Relaxed structures: P-62m TaN(10-11) on P-1 HfZrO4(001) [baddeleyite (001)]

2 cells of TaN(10-11) on 2 of HfZrO4(001), with [1-210] along [100]; the film is strained by −1.4% and −3.0% in the plane and +1.5% along its normal. The learned potential PET-MAD placed the film on the substrate, for up to three pairs of terminations. DFT then relaxed up to 6 Å on each side of the interface, with the rest of the substrate held and the rest of the film rigid, and the same atoms of each slab alone.

The interface (16 Hf, 30 N, 64 O, 30 Ta and 16 Zr atoms), relaxed in r2SCAN+rVV10:
156
Lattice="5.1182 0 0 0.0249 10.3871 0 0 0 48" pbc="T T F"
O 3.239 4.133 7.434
O 3.251 9.326 7.434
O 0.469 1.612 7.754
O 0.481 6.806 7.754
Hf 2.005 2.866 8.358
Hf 2.018 8.06 8.358
Zr 4.379 0.219 8.562
Zr 4.391 5.413 8.562
O 0.769 4.178 9.098
O 0.782 9.371 9.098
O 2.803 1.336 9.494
O 2.816 6.529 9.494
O 3.156 3.843 10.016
O 3.169 9.036 10.016
O 5.11 0.973 10.533
O 5.123 6.166 10.533
Zr 1.675 5.004 10.927
Zr 1.688 10.198 10.927
Hf 3.931 2.415 11.31
Hf 3.944 7.608 11.31
O 0.477 3.546 11.674
O 0.489 8.74 11.674
O 2.356 1.329 12.26
O 2.368 6.522 12.26
O 2.816 3.974 12.577
O 2.829 9.168 12.577
O 4.668 1.769 13.248
O 4.68 6.963 13.248
Hf 1.277 2.839 13.525
Hf 1.289 8.033 13.525
Zr 3.487 0.25 13.953
Zr 3.499 5.444 13.953
O 0.108 4.355 14.228
O 0.121 9.549 14.228
O 1.907 1.379 14.941
O 1.92 6.573 14.941
O 2.418 3.871 15.157
O 2.43 9.064 15.157
O 4.216 0.894 15.869
O 4.229 6.088 15.869
Zr 0.838 4.999 16.144
Zr 0.851 10.193 16.144
Hf 3.048 2.41 16.572
Hf 3.06 7.604 16.572
O 4.775 3.48 16.849
O 4.788 8.674 16.849
O 1.483 1.296 17.553
O 1.496 6.489 17.553
O 1.979 3.943 17.769
O 1.992 9.136 17.769
O 3.805 1.758 18.472
O 3.818 6.952 18.472
Hf 0.415 2.828 18.749
Hf 0.427 8.021 18.749
Zr 2.624 0.239 19.177
Zr 2.637 5.433 19.177
O 4.364 4.344 19.452
O 4.377 9.538 19.452
O 1.045 1.368 20.165
O 1.057 6.561 20.165
O 1.555 3.859 20.38
O 1.568 9.053 20.38
O 3.354 0.883 21.093
O 3.366 6.077 21.093
Zr 5.094 4.988 21.368
Zr 5.106 10.182 21.368
Hf 2.185 2.399 21.796
Hf 2.198 7.593 21.796
O 3.913 3.469 22.073
O 3.925 8.663 22.073
O 0.605 1.266 22.794
O 0.656 6.473 22.774
O 1.135 3.912 22.935
O 1.127 9.104 23.061
O 3.066 6.842 23.605
O 2.951 1.67 23.668
Hf 4.666 2.75 23.963
Hf 4.649 8.062 24.022
Zr 1.765 5.467 24.343
Zr 1.767 0.196 24.494
O 3.476 9.469 24.782
O 3.189 3.894 25.089
O 0.56 4.059 25.335
O 0.315 1.462 25.436
O 0.219 6.591 25.373
O 0.684 9.113 25.8
O 2.601 6.182 26.115
O 2.66 1.007 26.317
Hf 1.86 2.821 26.516
Zr 4.294 5.038 26.641
Zr 4.254 10.2 26.854
Hf 1.342 7.49 27.042
O 2.999 8.662 27.369
O 0.327 3.454 27.611
O 2.965 3.995 27.758
O 4.782 6.687 28.055
N 4.623 0.966 28.707
N 2.174 6.29 28.781
Ta 3.237 7.94 29.291
Ta 0.495 2.634 29.375
Ta 3.101 4.754 29.74
Ta 0.611 9.926 29.731
N 5.073 4.647 29.849
N 2.592 9.852 29.815
Ta 3.071 1.403 30.11
Ta 0.62 6.599 30.096
N 2.105 3.253 30.675
N 4.75 8.425 30.68
N 2.152 7.63 31.216
N 4.639 2.417 31.252
Ta 0.547 4.198 31.806
Ta 3.16 9.388 31.792
Ta 0.558 0.997 32.216
N 2.573 0.989 32.205
N 0.032 6.192 32.211
Ta 3.135 6.204 32.221
Ta 3.114 2.979 32.6
Ta 0.599 8.172 32.591
N 2.119 4.754 33.19
N 4.703 9.936 33.187
N 4.67 3.958 33.709
N 2.135 9.151 33.702
Ta 3.124 0.534 34.262
Ta 0.574 5.731 34.27
Ta 0.573 2.519 34.681
N 2.585 2.522 34.678
N 0.039 7.716 34.678
Ta 3.144 7.713 34.681
Ta 3.126 4.509 35.088
Ta 0.579 9.703 35.088
N 4.673 1.09 35.653
N 2.126 6.283 35.653
N 2.112 0.292 36.178
N 4.683 5.486 36.178
Ta 3.123 2.062 36.752
Ta 0.576 7.256 36.752
N 2.584 4.045 37.162
Ta 0.58 4.07 37.173
N 0.038 9.238 37.162
Ta 3.152 9.263 37.173
Ta 0.559 0.835 37.559
Ta 3.131 6.029 37.559
N 4.682 2.608 38.122
N 2.136 7.802 38.122
N 2.13 1.792 38.644
N 4.701 6.985 38.644
Ta 3.112 3.664 39.248
Ta 0.566 8.858 39.248
Ta 3.117 0.303 39.637
Ta 0.57 5.496 39.637
N 5.106 0.427 39.73
N 2.56 5.621 39.73
Ta 0.537 2.416 39.92
Ta 3.109 7.61 39.92
N 4.731 4.041 40.541
N 2.185 9.234 40.541

The strained slab of P-62m TaN(10-11) alone (30 N and 30 Ta atoms), relaxed in r2SCAN+rVV10:
60
Lattice="5.1182 0 0 0.0249 10.3871 0 0 0 25.6" pbc="T T F"
N 4.716 0.991 6.957
N 2.169 6.184 6.957
Ta 0.54 2.604 7.533
Ta 3.111 7.797 7.533
N 5.125 4.627 7.82
N 2.578 9.82 7.82
Ta 3.129 4.724 7.878
Ta 0.583 9.918 7.878
Ta 3.106 1.401 8.213
Ta 0.559 6.594 8.213
N 2.13 3.246 8.858
N 4.702 8.44 8.858
N 4.677 2.429 9.353
N 2.13 7.623 9.353
Ta 0.575 4.207 9.911
Ta 3.147 9.4 9.911
Ta 0.578 0.996 10.328
N 2.589 1.001 10.323
N 0.042 6.195 10.323
Ta 3.15 6.189 10.328
Ta 3.133 2.979 10.728
Ta 0.586 8.172 10.728
N 2.129 4.748 11.307
N 4.701 9.942 11.307
N 4.684 3.961 11.823
N 2.137 9.154 11.823
Ta 3.128 0.537 12.383
Ta 0.582 5.73 12.383
Ta 0.579 2.522 12.801
N 2.592 2.525 12.798
N 0.045 7.719 12.798
Ta 3.151 7.716 12.801
Ta 3.132 4.512 13.209
Ta 0.586 9.706 13.209
N 4.679 1.092 13.773
N 2.133 6.286 13.773
N 2.118 0.295 14.299
N 4.69 5.489 14.299
Ta 3.129 2.065 14.872
Ta 0.583 7.258 14.872
N 2.591 4.047 15.282
Ta 0.587 4.073 15.293
N 0.044 9.241 15.282
Ta 3.158 9.266 15.293
Ta 0.566 0.838 15.679
Ta 3.137 6.032 15.679
N 4.689 2.611 16.242
N 2.142 7.804 16.242
N 2.136 1.795 16.764
N 4.708 6.988 16.764
Ta 3.119 3.667 17.368
Ta 0.572 8.861 17.368
Ta 3.123 0.305 17.757
N 5.113 0.43 17.85
Ta 0.577 5.499 17.757
N 2.566 5.624 17.85
Ta 0.544 2.419 18.04
Ta 3.115 7.612 18.04
N 4.738 4.044 18.661
N 2.191 9.237 18.661

The interface (16 Hf, 30 N, 64 O, 30 Ta and 16 Zr atoms), relaxed in r2SCAN+rVV10:
156
Lattice="5.1182 0 0 0.0249 10.3871 0 0 0 48" pbc="T T F"
O 2.811 3.72 7.407
O 2.823 8.914 7.407
O 5.106 1.075 7.75
O 5.119 6.268 7.75
Zr 1.569 5.01 8.303
Zr 1.582 10.203 8.303
Hf 3.939 2.479 8.585
Hf 3.952 7.673 8.585
O 0.357 3.677 9.066
O 0.369 8.871 9.066
O 2.361 1.356 9.473
O 2.374 6.55 9.473
O 2.75 3.999 9.977
O 2.763 9.192 9.977
O 4.689 1.725 10.514
O 4.702 6.919 10.514
Hf 1.266 2.856 10.889
Hf 1.278 8.049 10.889
Zr 3.507 0.26 11.27
Zr 3.519 5.453 11.27
O 0.067 4.308 11.634
O 0.08 9.502 11.634
O 1.918 1.36 12.23
O 1.931 6.553 12.23
O 2.393 3.861 12.539
O 2.406 9.055 12.539
O 4.216 0.894 13.225
O 4.229 6.088 13.225
Zr 0.838 4.999 13.501
Zr 0.851 10.193 13.501
Hf 3.048 2.41 13.928
Hf 3.06 7.604 13.928
O 4.775 3.48 14.206
O 4.788 8.674 14.206
O 1.483 1.296 14.909
O 1.496 6.489 14.909
O 1.979 3.943 15.125
O 1.992 9.136 15.125
O 3.805 1.758 15.829
O 3.818 6.952 15.829
Hf 0.415 2.828 16.106
Hf 0.427 8.021 16.106
Zr 2.624 0.239 16.534
Zr 2.637 5.433 16.534
O 4.364 4.344 16.809
O 4.377 9.538 16.809
O 1.045 1.368 17.521
O 1.057 6.561 17.521
O 1.555 3.859 17.737
O 1.568 9.053 17.737
O 3.354 0.883 18.449
O 3.366 6.077 18.449
Zr 5.094 4.988 18.724
Zr 5.106 10.182 18.724
Hf 2.185 2.399 19.152
Hf 2.198 7.593 19.152
O 3.913 3.469 19.429
O 3.925 8.663 19.429
O 0.621 1.284 20.133
O 0.633 6.478 20.133
O 1.117 3.932 20.349
O 1.129 9.125 20.349
O 2.943 1.747 21.053
O 2.955 6.941 21.053
Hf 4.67 2.817 21.33
Hf 4.683 8.01 21.33
Zr 1.762 0.228 21.758
Zr 1.774 5.422 21.758
O 3.502 4.333 22.033
O 3.514 9.526 22.033
O 0.173 1.355 22.775
O 0.186 6.545 22.752
O 0.708 3.834 22.926
O 0.682 9.058 22.994
O 2.537 6.119 23.596
O 2.525 0.933 23.652
Zr 4.235 4.954 23.946
Zr 4.236 10.222 23.97
Hf 1.314 7.535 24.343
Hf 1.304 2.415 24.425
O 2.983 8.742 24.649
O 2.966 3.543 24.803
O 0.222 3.948 25.416
O 4.911 6.443 25.385
O 4.9 1.288 25.45
O 0.246 9.1 25.699
O 2.182 6.715 26.069
O 2.204 1.606 26.327
Hf 3.767 7.893 26.396
Hf 3.821 2.837 26.62
Zr 0.999 0.179 27.025
Zr 1.042 5.423 27.146
O 2.846 4.45 27.52
O 2.609 9.149 27.477
O 0.376 3.48 27.654
O 4.475 7.227 28.189
N 4.513 1.131 28.575
N 1.86 6.43 28.821
Ta 2.836 8.161 29.333
Ta 0.352 2.807 29.443
Ta 2.94 4.893 29.678
N 4.912 4.868 29.786
N 2.376 10.072 29.89
Ta 0.4 10.219 29.857
Ta 2.921 1.617 30.108
Ta 0.328 6.857 30.127
N 1.94 3.467 30.697
N 4.462 8.666 30.663
N 1.884 7.84 31.241
N 4.452 2.656 31.288
Ta 0.347 4.43 31.807
Ta 2.907 9.595 31.848
N 2.371 1.213 32.245
Ta 2.908 6.411 32.219
N 4.916 6.415 32.221
Ta 0.36 1.221 32.266
Ta 2.916 3.2 32.62
Ta 0.354 8.394 32.62
N 1.901 4.974 33.201
N 4.472 10.163 33.222
N 4.453 4.185 33.726
N 1.898 9.371 33.737
Ta 2.897 0.758 34.295
Ta 0.348 5.956 34.286
Ta 0.347 2.744 34.706
N 2.36 2.747 34.703
Ta 2.919 7.938 34.706
N 4.931 7.94 34.703
Ta 2.9 4.734 35.113
Ta 0.353 9.928 35.113
N 4.447 1.314 35.678
N 1.901 6.508 35.678
N 1.886 0.517 36.203
N 4.457 5.711 36.203
Ta 2.897 2.287 36.776
Ta 0.35 7.48 36.776
Ta 0.355 4.295 37.197
N 2.359 4.269 37.187
Ta 2.926 9.488 37.197
N 4.93 9.463 37.187
Ta 0.334 1.06 37.584
Ta 2.905 6.254 37.584
N 4.457 2.833 38.147
N 1.91 8.026 38.147
N 1.904 2.016 38.669
N 4.476 7.21 38.669
Ta 2.887 3.889 39.272
Ta 0.34 9.083 39.272
Ta 2.891 0.527 39.662
Ta 0.344 5.721 39.662
N 4.881 0.652 39.754
N 2.334 5.846 39.754
Ta 0.312 2.641 39.945
Ta 2.884 7.834 39.945
N 4.506 4.266 40.566
N 1.959 9.459 40.566
